Relaxed structures from a DFT study of an adlayer of cod on Rh(211)

They can include metastable forms and reference structures, such as a clean host or a free molecule. Learned potentials proposed many of the starting structures, and made any amorphous part.

A slab (C16H24Rh120), relaxed in rev-vdW-DF2 with the first 60 atoms held:
160
Lattice="13.4753 0 0 -2.6951 13.2031 0 0 0 27.5" pbc="T T F"
Rh 6.738 0 6
Rh -0.27 1.32 6
Rh 6.199 2.641 6
Rh -0.808 3.961 6
Rh 5.66 5.281 6
Rh -1.347 6.601 6
Rh 5.121 7.922 6
Rh -1.887 9.242 6
Rh 4.582 10.562 6
Rh -2.426 11.883 6
Rh 2.156 0.44 6.778
Rh 8.624 1.76 6.778
Rh 1.617 3.081 6.778
Rh 8.085 4.401 6.778
Rh 1.078 5.721 6.778
Rh 7.546 7.042 6.778
Rh 0.539 8.362 6.778
Rh 7.007 9.682 6.778
Rh 0 11.002 6.778
Rh 6.468 12.323 6.778
Rh 11.05 0.88 7.556
Rh 4.043 2.2 7.556
Rh 10.511 3.521 7.556
Rh 3.504 4.841 7.556
Rh 9.972 6.161 7.556
Rh 2.965 7.482 7.556
Rh 9.433 8.802 7.556
Rh 2.426 10.122 7.556
Rh 8.894 11.443 7.556
Rh 1.887 12.763 7.556
Rh 0 0 8.334
Rh 6.468 1.32 8.334
Rh -0.539 2.641 8.334
Rh 5.929 3.961 8.334
Rh -1.078 5.281 8.334
Rh 5.39 6.601 8.334
Rh -1.617 7.922 8.334
Rh 4.851 9.242 8.334
Rh -2.156 10.562 8.334
Rh 4.312 11.883 8.334
Rh 8.894 0.44 9.112
Rh 1.887 1.76 9.112
Rh 8.355 3.081 9.112
Rh 1.347 4.401 9.112
Rh 7.816 5.721 9.112
Rh 0.808 7.042 9.112
Rh 7.277 8.362 9.112
Rh 0.27 9.682 9.112
Rh 6.738 11.002 9.112
Rh -0.269 12.323 9.112
Rh 4.312 0.88 9.89
Rh 10.78 2.2 9.89
Rh 3.773 3.521 9.89
Rh 10.241 4.841 9.89
Rh 3.234 6.161 9.89
Rh 9.702 7.482 9.89
Rh 2.695 8.802 9.89
Rh 9.163 10.122 9.89
Rh 2.156 11.443 9.89
Rh 8.624 12.763 9.89
Rh 13.187 1.319 10.648
Rh 6.178 2.64 10.648
Rh 11.567 9.232 10.647
Rh 11.029 11.876 10.645
Rh 12.64 3.957 10.654
Rh 5.641 5.278 10.651
Rh 12.105 6.594 10.651
Rh 5.101 7.919 10.654
Rh 4.56 10.56 10.664
Rh 4.02 13.199 10.656
Rh 2.141 0.431 11.382
Rh 8.597 1.748 11.396
Rh 1.585 3.076 11.389
Rh 8.055 4.393 11.395
Rh 1.043 5.718 11.397
Rh 7.516 7.042 11.398
Rh 0.51 8.357 11.4
Rh 6.991 9.685 11.398
Rh -0.024 10.989 11.397
Rh 6.452 12.318 11.388
Rh 11.051 0.873 12.199
Rh 4.048 2.191 12.175
Rh 10.511 3.498 12.21
Rh 3.499 4.856 12.177
Rh 9.964 6.158 12.181
Rh 2.961 7.508 12.203
Rh 9.432 8.81 12.191
Rh 2.427 10.126 12.235
Rh 8.903 11.469 12.225
Rh 1.899 12.742 12.199
Rh 0.015 0.022 12.967
Rh 6.458 1.332 13.022
Rh -0.535 2.642 13.032
Rh 5.92 3.971 13.036
Rh 12.388 5.271 13.031
Rh 5.39 6.61 13.03
Rh 11.846 7.91 13.037
Rh 4.862 9.251 13.017
Rh 11.312 10.549 13
Rh 4.331 11.891 13.036
Rh 8.858 0.452 13.667
Rh 1.876 1.768 13.684
Rh 8.32 3.087 13.693
Rh 1.326 4.391 13.691
Rh 7.79 5.723 13.693
Rh 0.779 7.017 13.695
Rh 7.271 8.366 13.709
Rh 0.234 9.655 13.69
Rh 6.727 10.993 13.697
Rh -0.285 12.335 13.672
Rh 4.254 0.905 14.399
Rh 3.711 3.511 14.41
Rh 10.166 4.842 14.416
Rh 3.167 6.114 14.397
Rh 9.644 7.451 14.42
Rh 10.705 2.233 14.461
Rh 2.669 8.784 14.487
Rh 9.099 10.129 14.486
Rh 2.057 11.432 14.509
Rh 8.63 12.776 14.578
H -2.201 12.233 15.139
C 10.386 12.364 15.796
H 4.898 10.61 15.91
H -0.129 9.59 16.049
H 0.388 1.105 16.075
H 4.542 8.136 16.136
H 6.368 12.95 16.082
C 9.917 11.056 16.25
H 10.201 1.762 16.282
C 3.751 8.872 16.34
H 10.715 10.284 16.279
H 0.244 12.093 16.313
C 10.878 0.843 16.358
C 1.041 11.344 16.431
C 7.428 12.828 16.364
H 2.46 7.216 16.638
C 2.477 8.318 16.614
C 2.335 11.89 16.613
H 2.361 12.993 16.613
C 13.327 0.363 16.695
C 4.346 10.186 16.774
H 6.994 10.829 16.838
C 0.468 10.023 16.887
C 12.073 1.03 17.271
C 7.618 11.627 17.267
H 12.264 2.104 17.414
C 3.483 11.287 17.399
H 0.548 0.069 17.507
C 1.365 8.918 17.454
H 5.124 9.93 17.521
C 9.025 11.04 17.476
H 4.176 12.111 17.637
H 0.685 8.093 17.72
H -0.287 10.26 17.663
H 8.906 10.006 17.835
H 11.826 0.618 18.266
H 9.551 11.584 18.284
H 7.175 11.867 18.256
H 1.799 9.261 18.41
H 3.095 10.94 18.372

A slab (C16H24Rh120), relaxed in rev-vdW-DF2 with the first 60 atoms held:
160
Lattice="13.4753 0 0 -2.6951 13.2031 0 0 0 27.5" pbc="T T F"
Rh 6.738 0 6
Rh -0.27 1.32 6
Rh 6.199 2.641 6
Rh -0.808 3.961 6
Rh 5.66 5.281 6
Rh -1.347 6.601 6
Rh 5.121 7.922 6
Rh -1.887 9.242 6
Rh 4.582 10.562 6
Rh -2.426 11.883 6
Rh 2.156 0.44 6.778
Rh 8.624 1.76 6.778
Rh 1.617 3.081 6.778
Rh 8.085 4.401 6.778
Rh 1.078 5.721 6.778
Rh 7.546 7.042 6.778
Rh 0.539 8.362 6.778
Rh 7.007 9.682 6.778
Rh 0 11.002 6.778
Rh 6.468 12.323 6.778
Rh 11.05 0.88 7.556
Rh 4.043 2.2 7.556
Rh 10.511 3.521 7.556
Rh 3.504 4.841 7.556
Rh 9.972 6.161 7.556
Rh 2.965 7.482 7.556
Rh 9.433 8.802 7.556
Rh 2.426 10.122 7.556
Rh 8.894 11.443 7.556
Rh 1.887 12.763 7.556
Rh 0 0 8.334
Rh 6.468 1.32 8.334
Rh -0.539 2.641 8.334
Rh 5.929 3.961 8.334
Rh -1.078 5.281 8.334
Rh 5.39 6.601 8.334
Rh -1.617 7.922 8.334
Rh 4.851 9.242 8.334
Rh -2.156 10.562 8.334
Rh 4.312 11.883 8.334
Rh 8.894 0.44 9.112
Rh 1.887 1.76 9.112
Rh 8.355 3.081 9.112
Rh 1.347 4.401 9.112
Rh 7.816 5.721 9.112
Rh 0.808 7.042 9.112
Rh 7.277 8.362 9.112
Rh 0.27 9.682 9.112
Rh 6.738 11.002 9.112
Rh -0.269 12.323 9.112
Rh 4.312 0.88 9.89
Rh 10.78 2.2 9.89
Rh 3.773 3.521 9.89
Rh 10.241 4.841 9.89
Rh 3.234 6.161 9.89
Rh 9.702 7.482 9.89
Rh 2.695 8.802 9.89
Rh 9.163 10.122 9.89
Rh 2.156 11.443 9.89
Rh 8.624 12.763 9.89
Rh 13.185 1.315 10.646
Rh 12.65 3.962 10.646
Rh 4.559 10.555 10.646
Rh 11.027 11.872 10.644
Rh 6.175 2.639 10.657
Rh 5.633 5.281 10.651
Rh 12.102 6.599 10.656
Rh 5.1 7.917 10.653
Rh 11.567 9.234 10.651
Rh 4.019 13.197 10.655
Rh 2.131 0.427 11.389
Rh 8.607 1.758 11.386
Rh 1.608 3.07 11.389
Rh 8.056 4.391 11.395
Rh 1.05 5.715 11.392
Rh 7.515 7.033 11.395
Rh 0.507 8.359 11.393
Rh 6.975 9.68 11.398
Rh -0.028 11.001 11.397
Rh 6.442 12.323 11.401
Rh 11.063 0.907 12.219
Rh 4.052 2.189 12.202
Rh 10.518 3.514 12.196
Rh 3.512 4.827 12.198
Rh 9.972 6.138 12.21
Rh 2.964 7.484 12.178
Rh 9.43 8.8 12.181
Rh 2.419 10.145 12.189
Rh 8.894 11.449 12.188
Rh 1.885 12.792 12.236
Rh 6.48 1.336 12.993
Rh -0.532 2.669 12.964
Rh 5.914 3.977 13.028
Rh -1.073 5.291 13.033
Rh 5.383 6.609 13.035
Rh 11.853 7.919 13.034
Rh 4.849 9.247 13.032
Rh 11.307 10.55 13.033
Rh 4.316 11.881 13.009
Rh 10.782 13.184 13.006
Rh 1.872 1.752 13.646
Rh 8.888 0.429 13.687
Rh 8.322 3.097 13.658
Rh 1.325 4.413 13.685
Rh 7.784 5.728 13.696
Rh 0.79 7.05 13.69
Rh 7.253 8.363 13.691
Rh 0.25 9.686 13.689
Rh 6.73 11.004 13.708
Rh -0.306 12.291 13.685
Rh 3.161 6.17 14.412
Rh 9.629 7.482 14.416
Rh 2.632 8.783 14.408
Rh 9.106 10.092 14.418
Rh 3.692 3.557 14.463
Rh 10.169 4.872 14.461
Rh 2.13 11.368 14.468
Rh 8.551 12.766 14.476
Rh 10.78 2.208 14.571
Rh 4.253 0.892 14.687
H -0.101 1.627 15.135
H 6.92 0.654 15.387
C 12.501 1.754 15.806
H 1.794 1.22 15.947
C 5.998 0.796 15.98
H 8.528 2.387 16.041
H 3.213 11.876 15.97
H -0.158 3.683 16.101
H 2.946 3.223 16.199
C 2.57 12.795 16.221
C 12.038 0.44 16.26
C 2.829 1.087 16.305
C 9.576 2.245 16.345
H 6.501 2.822 16.273
H 9.665 4.384 16.286
H 10.149 12.882 16.318
C 3.604 2.293 16.357
C 10.335 3.461 16.362
C 12.767 2.946 16.715
H 9.069 0.258 16.826
H -0.355 12.302 16.829
C 6.055 2.01 16.874
C 9.724 1.039 17.249
C 0.259 13.116 17.25
C 11.522 3.631 17.287
C 4.697 2.498 17.389
H 11.726 4.701 17.438
C 11.118 0.418 17.466
H -0.021 2.635 17.53
C 1.693 12.599 17.45
H 4.771 3.568 17.631
H 6.746 1.818 17.719
H 1.653 11.527 17.694
H 8.282 12.584 17.808
H 2.498 0.177 18.226
H 9.292 1.298 18.238
H 11.637 0.943 18.293
H 4.416 1.984 18.323
H 11.259 3.216 18.278
H 2.172 13.093 18.313

A slab (C16H24Rh120), relaxed in rev-vdW-DF2 with the first 60 atoms held:
160
Lattice="13.4753 0 0 -2.6951 13.2031 0 0 0 27.5" pbc="T T F"
Rh 6.738 0 6
Rh -0.27 1.32 6
Rh 6.199 2.641 6
Rh -0.808 3.961 6
Rh 5.66 5.281 6
Rh -1.347 6.601 6
Rh 5.121 7.922 6
Rh -1.887 9.242 6
Rh 4.582 10.562 6
Rh -2.426 11.883 6
Rh 2.156 0.44 6.778
Rh 8.624 1.76 6.778
Rh 1.617 3.081 6.778
Rh 8.085 4.401 6.778
Rh 1.078 5.721 6.778
Rh 7.546 7.042 6.778
Rh 0.539 8.362 6.778
Rh 7.007 9.682 6.778
Rh 0 11.002 6.778
Rh 6.468 12.323 6.778
Rh 11.05 0.88 7.556
Rh 4.043 2.2 7.556
Rh 10.511 3.521 7.556
Rh 3.504 4.841 7.556
Rh 9.972 6.161 7.556
Rh 2.965 7.482 7.556
Rh 9.433 8.802 7.556
Rh 2.426 10.122 7.556
Rh 8.894 11.443 7.556
Rh 1.887 12.763 7.556
Rh 0 0 8.334
Rh 6.468 1.32 8.334
Rh -0.539 2.641 8.334
Rh 5.929 3.961 8.334
Rh -1.078 5.281 8.334
Rh 5.39 6.601 8.334
Rh -1.617 7.922 8.334
Rh 4.851 9.242 8.334
Rh -2.156 10.562 8.334
Rh 4.312 11.883 8.334
Rh 8.894 0.44 9.112
Rh 1.887 1.76 9.112
Rh 8.355 3.081 9.112
Rh 1.347 4.401 9.112
Rh 7.816 5.721 9.112
Rh 0.808 7.042 9.112
Rh 7.277 8.362 9.112
Rh 0.27 9.682 9.112
Rh 6.738 11.002 9.112
Rh -0.269 12.323 9.112
Rh 4.312 0.88 9.89
Rh 10.78 2.2 9.89
Rh 3.773 3.521 9.89
Rh 10.241 4.841 9.89
Rh 3.234 6.161 9.89
Rh 9.702 7.482 9.89
Rh 2.695 8.802 9.89
Rh 9.163 10.122 9.89
Rh 2.156 11.443 9.89
Rh 8.624 12.763 9.89
Rh 13.184 1.311 10.649
Rh 12.647 3.954 10.648
Rh 11.566 9.239 10.648
Rh 6.175 2.638 10.664
Rh 5.639 5.276 10.658
Rh 12.104 6.599 10.655
Rh 5.104 7.916 10.651
Rh 4.563 10.556 10.653
Rh 11.027 11.878 10.65
Rh 4.021 13.196 10.652
Rh 2.127 0.436 11.399
Rh 8.601 1.761 11.391
Rh 1.593 3.069 11.399
Rh 8.066 4.395 11.401
Rh 1.058 5.712 11.388
Rh 7.525 7.019 11.416
Rh 0.506 8.355 11.391
Rh 6.98 9.671 11.397
Rh -0.034 10.999 11.395
Rh 6.439 12.319 11.393
Rh 11.037 0.904 12.195
Rh 4.041 2.201 12.237
Rh 10.511 3.54 12.209
Rh 3.518 4.819 12.203
Rh 9.975 6.153 12.207
Rh 2.973 7.47 12.175
Rh 9.434 8.801 12.175
Rh 2.422 10.133 12.176
Rh 8.887 11.441 12.177
Rh 1.882 12.784 12.202
Rh 6.467 1.314 13.016
Rh -0.54 2.645 13.01
Rh 5.944 3.961 13.037
Rh -1.077 5.301 12.987
Rh 5.391 6.609 13.027
Rh 11.85 7.929 13.032
Rh 4.855 9.245 13.042
Rh 11.308 10.555 13.028
Rh 4.314 11.883 13.032
Rh 10.768 13.198 13.033
Rh 8.878 0.439 13.695
Rh 1.845 1.736 13.689
Rh 8.328 3.037 13.691
Rh 1.324 4.418 13.676
Rh 7.81 5.718 13.711
Rh 0.802 7.049 13.688
Rh 7.274 8.369 13.693
Rh 0.246 9.67 13.69
Rh 6.721 11.005 13.692
Rh -0.303 12.295 13.692
Rh 3.178 6.185 14.401
Rh 2.635 8.791 14.408
Rh 9.111 10.131 14.414
Rh 2.087 11.389 14.396
Rh 8.562 12.745 14.411
Rh 4.265 0.852 14.486
Rh 10.761 2.147 14.457
Rh 3.665 3.507 14.513
Rh 9.663 7.492 14.482
Rh 10.2 4.839 14.578
H -0.704 4.808 15.43
H 7.731 5.514 15.802
H 6.441 2.613 15.931
H 1.418 1.691 15.993
C 11.829 4.953 15.987
H 11.746 2.818 16.077
C 8.798 5.398 16.146
H 6.069 0.132 16.188
H -1.139 6.986 16.151
C 11.123 3.745 16.272
H 1.839 4.186 16.298
C 5.29 0.886 16.37
C 2.618 3.417 16.419
C 9.357 6.725 16.434
C 3.995 0.363 16.604
C 3.92 3.931 16.629
H 3.971 5.033 16.636
H 1.257 12.466 16.614
H 8.201 3.436 16.678
H 8.584 7.487 16.663
C 2.01 2.104 16.846
C 5.899 2.193 16.802
C 11.867 6.224 16.8
C 8.806 4.232 17.135
C 2.872 0.977 17.421
C 5.041 3.296 17.429
C 10.556 6.808 17.359
H 6.686 1.936 17.54
C 10.182 3.64 17.457
H 1.24 2.346 17.608
H -0.9 6.067 17.64
H 10.741 7.864 17.612
H 2.171 0.161 17.659
H 10.062 2.583 17.741
H 5.741 4.106 17.694
H 8.287 4.543 18.064
H 10.642 4.146 18.323
H 10.292 6.311 18.313
H 3.288 1.299 18.392
H 4.628 2.94 18.389

A slab (C24H36Rh120), relaxed in rev-vdW-DF2 with the first 60 atoms held:
180
Lattice="13.4753 0 0 -2.6951 13.2031 0 0 0 27.5" pbc="T T F"
Rh 6.738 0 6
Rh -0.27 1.32 6
Rh 6.199 2.641 6
Rh -0.808 3.961 6
Rh 5.66 5.281 6
Rh -1.347 6.601 6
Rh 5.121 7.922 6
Rh -1.887 9.242 6
Rh 4.582 10.562 6
Rh -2.426 11.883 6
Rh 2.156 0.44 6.778
Rh 8.624 1.76 6.778
Rh 1.617 3.081 6.778
Rh 8.085 4.401 6.778
Rh 1.078 5.721 6.778
Rh 7.546 7.042 6.778
Rh 0.539 8.362 6.778
Rh 7.007 9.682 6.778
Rh 0 11.002 6.778
Rh 6.468 12.323 6.778
Rh 11.05 0.88 7.556
Rh 4.043 2.2 7.556
Rh 10.511 3.521 7.556
Rh 3.504 4.841 7.556
Rh 9.972 6.161 7.556
Rh 2.965 7.482 7.556
Rh 9.433 8.802 7.556
Rh 2.426 10.122 7.556
Rh 8.894 11.443 7.556
Rh 1.887 12.763 7.556
Rh 0 0 8.334
Rh 6.468 1.32 8.334
Rh -0.539 2.641 8.334
Rh 5.929 3.961 8.334
Rh -1.078 5.281 8.334
Rh 5.39 6.601 8.334
Rh -1.617 7.922 8.334
Rh 4.851 9.242 8.334
Rh -2.156 10.562 8.334
Rh 4.312 11.883 8.334
Rh 8.894 0.44 9.112
Rh 1.887 1.76 9.112
Rh 8.355 3.081 9.112
Rh 1.347 4.401 9.112
Rh 7.816 5.721 9.112
Rh 0.808 7.042 9.112
Rh 7.277 8.362 9.112
Rh 0.27 9.682 9.112
Rh 6.738 11.002 9.112
Rh -0.269 12.323 9.112
Rh 4.312 0.88 9.89
Rh 10.78 2.2 9.89
Rh 3.773 3.521 9.89
Rh 10.241 4.841 9.89
Rh 3.234 6.161 9.89
Rh 9.702 7.482 9.89
Rh 2.695 8.802 9.89
Rh 9.163 10.122 9.89
Rh 2.156 11.443 9.89
Rh 8.624 12.763 9.89
Rh 13.181 1.315 10.65
Rh 6.179 2.64 10.647
Rh 11.567 9.234 10.64
Rh 11.025 11.878 10.647
Rh 12.64 3.953 10.652
Rh 5.643 5.277 10.652
Rh 12.104 6.594 10.654
Rh 5.106 7.918 10.653
Rh 4.561 10.559 10.664
Rh 4.021 13.198 10.652
Rh 2.135 0.43 11.387
Rh 8.599 1.757 11.394
Rh 1.583 3.074 11.39
Rh 8.057 4.396 11.407
Rh 1.053 5.72 11.392
Rh 7.526 7.026 11.42
Rh 0.513 8.357 11.4
Rh 6.996 9.683 11.401
Rh -0.023 10.99 11.396
Rh 6.457 12.321 11.385
Rh 11.044 0.883 12.227
Rh 4.043 2.189 12.175
Rh 10.508 3.526 12.234
Rh 3.503 4.855 12.175
Rh 9.976 6.146 12.199
Rh 2.971 7.51 12.204
Rh 9.439 8.805 12.184
Rh 2.428 10.126 12.237
Rh 8.903 11.47 12.216
Rh 1.899 12.741 12.199
Rh -0.001 0.02 12.985
Rh 6.447 1.314 13.016
Rh -0.531 2.642 13.024
Rh 5.921 3.961 13.037
Rh 12.395 5.284 12.991
Rh 5.386 6.614 13.025
Rh 11.852 7.917 13.025
Rh 4.868 9.253 13.021
Rh 11.315 10.549 12.991
Rh 4.326 11.887 13.035
Rh 8.855 0.447 13.665
Rh 1.872 1.768 13.69
Rh 8.304 3.039 13.684
Rh 1.335 4.391 13.69
Rh 7.802 5.713 13.713
Rh 0.793 7.021 13.695
Rh 7.276 8.375 13.7
Rh 0.236 9.654 13.688
Rh 6.724 11.002 13.689
Rh -0.292 12.336 13.673
Rh 4.25 0.905 14.4
Rh 10.723 2.182 14.445
Rh 3.715 3.51 14.41
Rh 3.171 6.113 14.399
Rh 9.12 10.129 14.447
Rh 9.662 7.482 14.458
Rh 2.672 8.788 14.494
Rh 2.048 11.432 14.512
Rh 10.18 4.848 14.605
Rh 8.603 12.746 14.662
H -2.237 12.273 15.185
H -0.767 4.948 15.547
H 7.637 5.574 15.721
H 4.884 10.636 15.921
C 10.355 12.248 15.859
C 11.751 5.101 16.074
C 8.706 5.47 16.091
H 4.548 8.169 16.145
H -0.129 9.567 16.061
H 6.35 12.367 16.119
H 11.651 2.986 16.191
H -1.294 7.158 16.159
H 10.929 10.187 16.187
C 10.046 10.854 16.211
C 3.749 8.896 16.35
H 0.21 12.078 16.302
H 0.161 1.018 16.366
C 11.05 3.905 16.39
C 9.218 6.819 16.406
C 1.018 11.34 16.425
C 7.399 12.325 16.446
H 10.041 1.247 16.468
C 10.718 0.384 16.611
H 8.112 3.495 16.639
H 2.47 7.229 16.65
H 8.412 7.543 16.637
C 2.481 8.33 16.626
C 2.303 11.905 16.609
H 2.312 13.009 16.61
H 7.183 10.241 16.714
C 11.735 6.401 16.833
C 4.329 10.217 16.784
C 13.202 0.151 16.894
C 0.46 10.017 16.896
C 8.667 4.326 17.107
C 7.702 11.067 17.229
C 10.395 6.945 17.358
C 9.165 10.639 17.426
C 3.459 11.321 17.396
C 10.051 3.821 17.53
C 1.375 8.932 17.473
H 5.102 9.973 17.54
C 11.886 0.582 17.553
H 10.547 8.01 17.599
H 4.149 12.153 17.616
H -1.038 6.3 17.687
H 9.163 9.575 17.706
H -0.297 10.253 17.672
H -2.226 13.044 17.658
H 0.709 8.105 17.765
H 11.956 1.638 17.857
H 9.962 2.783 17.884
H 8.079 4.646 17.991
H 7.218 11.164 18.223
H 10.132 6.461 18.319
H 9.616 11.174 18.284
H 10.438 4.398 18.387
H 1.818 9.298 18.416
H 3.08 10.988 18.379
H 11.698 0.012 18.48

A slab (C24H36Rh120), relaxed in rev-vdW-DF2 with the first 60 atoms held:
180
Lattice="13.4753 0 0 -2.6951 13.2031 0 0 0 27.5" pbc="T T F"
Rh 6.738 0 6
Rh -0.27 1.32 6
Rh 6.199 2.641 6
Rh -0.808 3.961 6
Rh 5.66 5.281 6
Rh -1.347 6.601 6
Rh 5.121 7.922 6
Rh -1.887 9.242 6
Rh 4.582 10.562 6
Rh -2.426 11.883 6
Rh 2.156 0.44 6.778
Rh 8.624 1.76 6.778
Rh 1.617 3.081 6.778
Rh 8.085 4.401 6.778
Rh 1.078 5.721 6.778
Rh 7.546 7.042 6.778
Rh 0.539 8.362 6.778
Rh 7.007 9.682 6.778
Rh 0 11.002 6.778
Rh 6.468 12.323 6.778
Rh 11.05 0.88 7.556
Rh 4.043 2.2 7.556
Rh 10.511 3.521 7.556
Rh 3.504 4.841 7.556
Rh 9.972 6.161 7.556
Rh 2.965 7.482 7.556
Rh 9.433 8.802 7.556
Rh 2.426 10.122 7.556
Rh 8.894 11.443 7.556
Rh 1.887 12.763 7.556
Rh 0 0 8.334
Rh 6.468 1.32 8.334
Rh -0.539 2.641 8.334
Rh 5.929 3.961 8.334
Rh -1.078 5.281 8.334
Rh 5.39 6.601 8.334
Rh -1.617 7.922 8.334
Rh 4.851 9.242 8.334
Rh -2.156 10.562 8.334
Rh 4.312 11.883 8.334
Rh 8.894 0.44 9.112
Rh 1.887 1.76 9.112
Rh 8.355 3.081 9.112
Rh 1.347 4.401 9.112
Rh 7.816 5.721 9.112
Rh 0.808 7.042 9.112
Rh 7.277 8.362 9.112
Rh 0.27 9.682 9.112
Rh 6.738 11.002 9.112
Rh -0.269 12.323 9.112
Rh 4.312 0.88 9.89
Rh 10.78 2.2 9.89
Rh 3.773 3.521 9.89
Rh 10.241 4.841 9.89
Rh 3.234 6.161 9.89
Rh 9.702 7.482 9.89
Rh 2.695 8.802 9.89
Rh 9.163 10.122 9.89
Rh 2.156 11.443 9.89
Rh 8.624 12.763 9.89
Rh 6.181 2.639 10.647
Rh 12.638 3.957 10.65
Rh 5.103 7.915 10.649
Rh 11.565 9.232 10.644
Rh 11.024 11.877 10.648
Rh 13.182 1.318 10.652
Rh 5.643 5.277 10.654
Rh 12.101 6.595 10.661
Rh 4.558 10.559 10.658
Rh 4.023 13.199 10.652
Rh 2.136 0.431 11.387
Rh 8.602 1.756 11.401
Rh 1.584 3.075 11.387
Rh 8.061 4.398 11.403
Rh 1.049 5.72 11.393
Rh 7.527 7.036 11.401
Rh 0.52 8.358 11.395
Rh 6.992 9.68 11.393
Rh -0.024 10.99 11.396
Rh 6.455 12.314 11.381
Rh 11.052 0.874 12.199
Rh 4.05 2.191 12.172
Rh 10.507 3.533 12.231
Rh 3.495 4.853 12.175
Rh 9.968 6.164 12.243
Rh 2.967 7.507 12.205
Rh 9.438 8.795 12.212
Rh 2.426 10.124 12.233
Rh 8.897 11.47 12.231
Rh 1.903 12.742 12.198
Rh 0.004 0.017 12.978
Rh 6.461 1.319 13.017
Rh -0.539 2.646 13.029
Rh 5.918 3.961 13.04
Rh -1.077 5.278 13.011
Rh 5.386 6.607 13.032
Rh -1.607 7.921 13.025
Rh 4.851 9.244 13.002
Rh -2.145 10.559 12.993
Rh 4.327 11.885 13.033
Rh 8.875 0.416 13.653
Rh 1.882 1.775 13.68
Rh 8.31 3.067 13.696
Rh 1.327 4.393 13.692
Rh 7.775 5.711 13.698
Rh 0.787 7.021 13.699
Rh 7.253 8.383 13.684
Rh 0.243 9.659 13.693
Rh 6.707 10.984 13.682
Rh -0.276 12.333 13.675
Rh 4.256 0.907 14.398
Rh 10.685 2.183 14.414
Rh 3.713 3.512 14.409
Rh 3.169 6.11 14.4
Rh 9.119 10.105 14.428
Rh 10.202 4.833 14.511
Rh 9.632 7.474 14.514
Rh 2.686 8.788 14.493
Rh 2.069 11.433 14.511
Rh 8.578 12.771 14.732
H -2.137 12.917 15.21
H -0.898 6.547 15.845
H 10.553 10.838 15.764
H 4.965 10.632 15.869
C 10.443 12.938 15.865
H 12.022 4.08 16.144
H 4.613 8.166 16.088
H -0.064 9.571 16.119
H 9.854 1.627 16.208
H -0.029 1.8 16.163
H 7.437 5.868 16.187
C 9.898 11.657 16.168
H 6.248 12.711 16.162
C 3.822 8.896 16.314
H 0.286 12.078 16.342
C 10.614 0.832 16.431
C 11.314 4.897 16.351
H 8.025 8.359 16.389
C 8.747 7.533 16.489
H 10.248 9.014 16.51
C 1.095 11.34 16.45
C 7.306 12.74 16.463
C 10.103 7.933 16.586
C 2.56 8.332 16.624
C 2.386 11.902 16.602
H 2.4 13.005 16.597
H 9.874 3.399 16.7
C 9.996 4.483 16.67
C 12.037 6.159 16.734
H 2.551 7.23 16.653
C 4.418 10.213 16.739
C 13.117 0.938 16.771
C 0.546 10.019 16.937
C 8.085 6.279 16.994
H 7.209 10.714 17.051
C 11.735 1.236 17.373
H -0.641 5.867 17.449
C 11.231 7.289 17.371
C 3.56 11.318 17.366
C 7.695 11.633 17.414
C 8.952 5.15 17.548
C 1.474 8.935 17.496
H 5.201 9.963 17.483
C 9.207 11.38 17.494
H 0.402 0.813 17.569
H 11.659 2.312 17.592
H -1.526 8.092 17.601
H 4.25 12.152 17.575
H -0.189 10.261 17.733
H 7.377 6.58 17.793
H 0.817 8.106 17.805
H 9.377 10.335 17.793
H 8.251 4.356 17.855
H 11.602 0.72 18.338
H 10.842 6.956 18.347
H 9.674 11.999 18.278
H 1.938 9.303 18.428
H 3.198 10.984 18.355
H 7.276 11.835 18.421
H 9.437 5.488 18.48
